Relaxed crystal structures

SrO (F-43m), relaxed in r2SCAN:
{"group": "F-43m", "cell": {"a": 5.584}, "sites": [["Sr", "4a", 0, 0, 0], ["O", "4c", 0.25, 0.25, 0.25]]}

SrO (P3m1), relaxed in r2SCAN:
{"group": "P3m1", "cell": {"a": 3.779, "c": 30.938}, "sites": [["O", "1a", 0, 0, 0], ["Sr", "1b", "1/3", "2/3", 0.0358], ["O", "1b", "1/3", "2/3", 0.1104], ["Sr", "1a", 0, 0, 0.1437], ["O", "1a", 0, 0, 0.2183], ["Sr", "1b", "1/3", "2/3", 0.2516], ["O", "1b", "1/3", "2/3", 0.3262], ["Sr", "1a", 0, 0, 0.3595], ["O", "1a", 0, 0, 0.4342], ["Sr", "1b", "1/3", "2/3", 0.4686], ["O", "1c", "2/3", "1/3", 0.5267], ["Sr", "1a", 0, 0, 0.5633], ["O", "1b", "1/3", "2/3", 0.6213], ["Sr", "1c", "2/3", "1/3", 0.658], ["O", "1a", 0, 0, 0.7159], ["Sr", "1b", "1/3", "2/3", 0.7526], ["O", "1c", "2/3", "1/3", 0.8106], ["Sr", "1a", 0, 0, 0.8473], ["O", "1b", "1/3", "2/3", 0.9052], ["Sr", "1c", "2/3", "1/3", 0.9419]]}

SrO (R3m), relaxed in r2SCAN:
{"group": "R3m", "cell": {"a": 4.243, "c": 77.18}, "sites": [["O", "3a", 0, 0, 0], ["Sr", "3a", 0, 0, 0.334], ["O", "3a", 0, 0, 0.368], ["Sr", "3a", 0, 0, 0.701], ["O", "3a", 0, 0, 0.7337], ["Sr", "3a", 0, 0, 0.0667], ["O", "3a", 0, 0, 0.0992], ["Sr", "3a", 0, 0, 0.7665], ["O", "3a", 0, 0, 0.7997], ["Sr", "3a", 0, 0, 0.1333], ["O", "3a", 0, 0, 0.1663], ["Sr", "3a", 0, 0, 0.8334], ["O", "3a", 0, 0, 0.8665], ["Sr", "3a", 0, 0, 0.2002], ["O", "3a", 0, 0, 0.2333], ["Sr", "3a", 0, 0, 0.9003], ["O", "3a", 0, 0, 0.9333], ["Sr", "3a", 0, 0, 0.2671], ["O", "3a", 0, 0, 0.3002], ["Sr", "3a", 0, 0, 0.9671]]}

SrO (P3m1), relaxed in r2SCAN:
{"group": "P3m1", "cell": {"a": 3.779, "c": 15.473}, "sites": [["O", "1a", 0, 0, 0], ["Sr", "1b", "1/3", "2/3", 0.071], ["O", "1b", "1/3", "2/3", 0.2201], ["Sr", "1a", 0, 0, 0.2868], ["O", "1a", 0, 0, 0.4359], ["Sr", "1b", "1/3", "2/3", 0.5046], ["O", "1c", "2/3", "1/3", 0.6213], ["Sr", "1a", 0, 0, 0.694], ["O", "1b", "1/3", "2/3", 0.8105], ["Sr", "1c", "2/3", "1/3", 0.8833]]}

SrO (Pm), relaxed in r2SCAN:
{"group": "Pm", "cell": {"a": 6.442, "b": 3.654, "c": 15.096, "beta": 100.12}, "sites": [["O", "1b", 0.5, 0.5, 0], ["Sr", "1a", 0.5956, 0, 0.1313], ["O", "1a", 0.3687, 0, 0.2349], ["O", "1b", 0.8082, 0.5, 0.2187], ["Sr", "1a", 0.0513, 0, 0.2955], ["Sr", "1b", 0.5443, 0.5, 0.3216], ["O", "1a", 0.7488, 0, 0.4301], ["O", "1b", 0.246, 0.5, 0.4214], ["Sr", "1a", 0.4493, 0, 0.5116], ["Sr", "1b", -0.0441, 0.5, 0.5086], ["O", "1a", 0.1641, 0, 0.6254], ["O", "1b", 0.6571, 0.5, 0.626], ["Sr", "1a", 0.8665, 0, 0.7107], ["Sr", "1b", 0.3626, 0.5, 0.7099], ["O", "1a", 0.5809, 0, 0.8224], ["O", "1b", 0.0684, 0.5, 0.8284], ["Sr", "1a", 0.2981, 0, 0.9144], ["Sr", "1b", 0.7596, 0.5, 0.9062]]}

SrO (Imm2), relaxed in r2SCAN:
{"group": "Imm2", "cell": {"a": 5.078, "b": 3.71, "c": 40.351}, "sites": [["Sr", "2a", 0, 0, 0.999], ["Sr", "2a", 0, 0, 0.0806], ["Sr", "2a", 0, 0, 0.6257], ["Sr", "2a", 0, 0, 0.1707], ["Sr", "2a", 0, 0, 0.7171], ["Sr", "2a", 0, 0, 0.262], ["Sr", "2a", 0, 0, 0.8084], ["Sr", "2a", 0, 0, 0.3529], ["Sr", "2a", 0, 0, 0.9007], ["Sr", "2a", 0, 0, 0.4428], ["O", "2b", 0, 0.5, 0.0325], ["O", "2b", 0, 0.5, 0.5903], ["O", "2b", 0, 0.5, 0.1291], ["O", "2b", 0, 0.5, 0.6778], ["O", "2b", 0, 0.5, 0.2218], ["O", "2b", 0, 0.5, 0.7682], ["O", "2b", 0, 0.5, 0.3135], ["O", "2b", 0, 0.5, 0.8589], ["O", "2b", 0, 0.5, 0.406], ["O", "2b", 0, 0.5, 0.9476]]}

SrO (Cm), relaxed in r2SCAN:
{"group": "Cm", "cell": {"a": 15.797, "b": 3.686, "c": 15.082, "beta": 119.57}, "sites": [["Sr", "2a", 0.185, 0, 0.28], ["Sr", "2a", 0.3617, 0, 0.5421], ["Sr", "2a", 0.5356, 0, 0.816], ["Sr", "2a", 0.7105, 0, 0.0608], ["Sr", "2a", 0.9021, 0, 0.3514], ["Sr", "2a", 0.0875, 0, 0.632], ["Sr", "2a", 0.2797, 0, 0.8955], ["Sr", "2a", 0.4284, 0, 0.1619], ["Sr", "2a", 0.6251, 0, 0.443], ["Sr", "2a", 0.81, 0, 0.7118], ["O", "2a", 0.7602, 0, 0.3881], ["O", "2a", 0.9459, 0, 0.6615], ["O", "2a", 0.1404, 0, 0.9409], ["O", "2a", 0.2973, 0, 0.2111], ["O", "2a", 0.4847, 0, 0.4768], ["O", "2a", 0.6722, 0, 0.7555], ["O", "2a", 0.8497, 0, 0.0421], ["O", "2a", 0.0341, 0, 0.2909], ["O", "2a", 0.2098, 0, 0.5599], ["O", "2a", 0.3837, 0, 0.819]]}
